Relaxed structures: Os(0001) on ZrO2(111) (baddeleyite structure)

The metal film is strained to fit the substrate, and the learned potential PET-MAD placed it. DFT then relaxed the substrate's upper half and the film's two nearest planes, with the rest of the film rigid.

The substrate's slab alone (48 O and 24 Zr atoms), relaxed in r2SCAN+rVV10:
72
Lattice="-3.1438 6.7435 0 -11.5124 -6.7435 0 0 0 27.1483" pbc="T T F"
O -8.192 -3.177 5.5
O -4.007 3.567 5.5
O -12.588 -3.841 5.769
O -10.505 -1.284 5.839
O -3.177 -1.284 5.839
O -8.403 2.902 5.769
O -14.014 -0.474 6.024
O -6.686 -0.474 6.024
Zr -8.525 -1.471 6.437
Zr -4.341 5.273 6.437
Zr -12.264 -1.862 6.503
Zr -4.935 -1.862 6.503
Zr -10.31 2.312 6.693
Zr -2.982 2.312 6.693
Zr -11.151 -5.145 6.773
Zr -6.967 1.599 6.773
O -8.873 0.697 7.093
O -1.545 0.697 7.093
O -9.082 -5.169 7.156
O -4.898 1.574 7.156
O -6.886 -2.627 7.619
O -2.702 4.117 7.619
O -11.204 -3.272 7.751
O -7.02 3.471 7.751
O -12.047 -0.917 8.326
O -4.719 -0.917 8.326
O -9.062 -1.569 8.499
O -4.878 5.175 8.499
O -11.082 -5.798 8.73
O -6.898 0.945 8.73
O -10.292 1.859 8.908
O -2.964 1.859 8.908
Zr -12.204 0.881 9.282
Zr -4.876 0.882 9.282
Zr -8.779 0.402 9.359
Zr -1.451 0.402 9.359
Zr -10.941 -2.299 9.516
Zr -6.757 4.445 9.516
Zr -7.513 -2.782 9.652
Zr -3.329 3.961 9.652
O -9.37 -3.768 9.977
O -5.186 2.976 9.977
O -12.811 -2.851 10.163
O -5.483 -2.851 10.163
O -10.656 -0.333 10.381
O -3.328 -0.333 10.381
O -7.67 -0.973 10.563
O -3.486 5.771 10.563
O -8.515 1.372 11.14
O -1.187 1.372 11.14
O -12.831 0.727 11.265
O -5.502 0.728 11.265
O -7.478 -3.457 11.754
O -10.826 -2.605 11.779
O -3.294 3.286 11.754
O -6.642 4.139 11.779
Zr -12.73 -3.5 12.12
Zr -8.546 3.243 12.12
Zr -9.394 -4.217 12.192
Zr -5.21 2.526 12.192
Zr -11.18 -0.433 12.443
Zr -3.852 -0.433 12.443
Zr -7.449 -0.033 12.382
Zr -0.121 -0.033 12.382
O -13.011 -1.43 12.862
O -5.683 -1.43 12.862
O -9.203 -0.622 13.049
O -1.875 -0.622 13.049
O -11.301 -4.8 13.122
O -7.117 1.943 13.122
O -11.51 1.273 13.381
O -4.182 1.273 13.381

The strained film alone (60 Os atoms), relaxed in r2SCAN+rVV10:
60
Lattice="-3.1438 6.7435 0 -11.5124 -6.7435 0 0 0 27.1483" pbc="T T F"
Os -10.704 -4.881 15.701
Os -8.401 -3.532 15.701
Os -10.984 -2.183 15.701
Os -6.099 -2.183 15.701
Os -13.567 -0.835 15.701
Os -8.682 -0.835 15.701
Os -3.796 -0.835 15.701
Os -11.265 0.514 15.701
Os -6.379 0.514 15.701
Os -1.494 0.514 15.701
Os -8.962 1.863 15.701
Os -4.077 1.863 15.701
Os -6.66 3.211 15.701
Os -1.774 3.212 15.701
Os -4.357 4.56 15.701
Os -11.386 -6.268 17.774
Os -9.084 -4.919 17.774
Os -11.667 -3.57 17.774
Os -6.781 -3.571 17.774
Os -9.364 -2.222 17.774
Os -4.479 -2.222 17.774
Os -11.947 -0.873 17.774
Os -7.062 -0.873 17.774
Os -2.176 -0.873 17.774
Os -9.645 0.476 17.774
Os -4.759 0.476 17.774
Os -7.342 1.824 17.774
Os -2.457 1.824 17.774
Os -5.04 3.173 17.774
Os -2.737 4.522 17.774
Os -10.699 -4.875 19.905
Os -8.397 -3.526 19.905
Os -10.98 -2.177 19.905
Os -6.094 -2.177 19.905
Os -13.562 -0.829 19.905
Os -8.677 -0.829 19.905
Os -3.792 -0.829 19.905
Os -11.26 0.52 19.905
Os -6.374 0.52 19.905
Os -1.489 0.52 19.905
Os -8.957 1.869 19.905
Os -4.072 1.869 19.905
Os -6.655 3.218 19.905
Os -1.77 3.218 19.905
Os -4.352 4.566 19.905
Os -11.373 -6.223 22.061
Os -9.07 -4.875 22.061
Os -11.653 -3.526 22.061
Os -6.768 -3.526 22.061
Os -9.351 -2.177 22.061
Os -4.466 -2.177 22.061
Os -11.934 -0.829 22.061
Os -7.048 -0.829 22.061
Os -2.163 -0.829 22.061
Os -9.631 0.52 22.061
Os -4.746 0.52 22.061
Os -7.329 1.869 22.061
Os -2.443 1.869 22.061
Os -5.026 3.218 22.061
Os -2.724 4.566 22.061
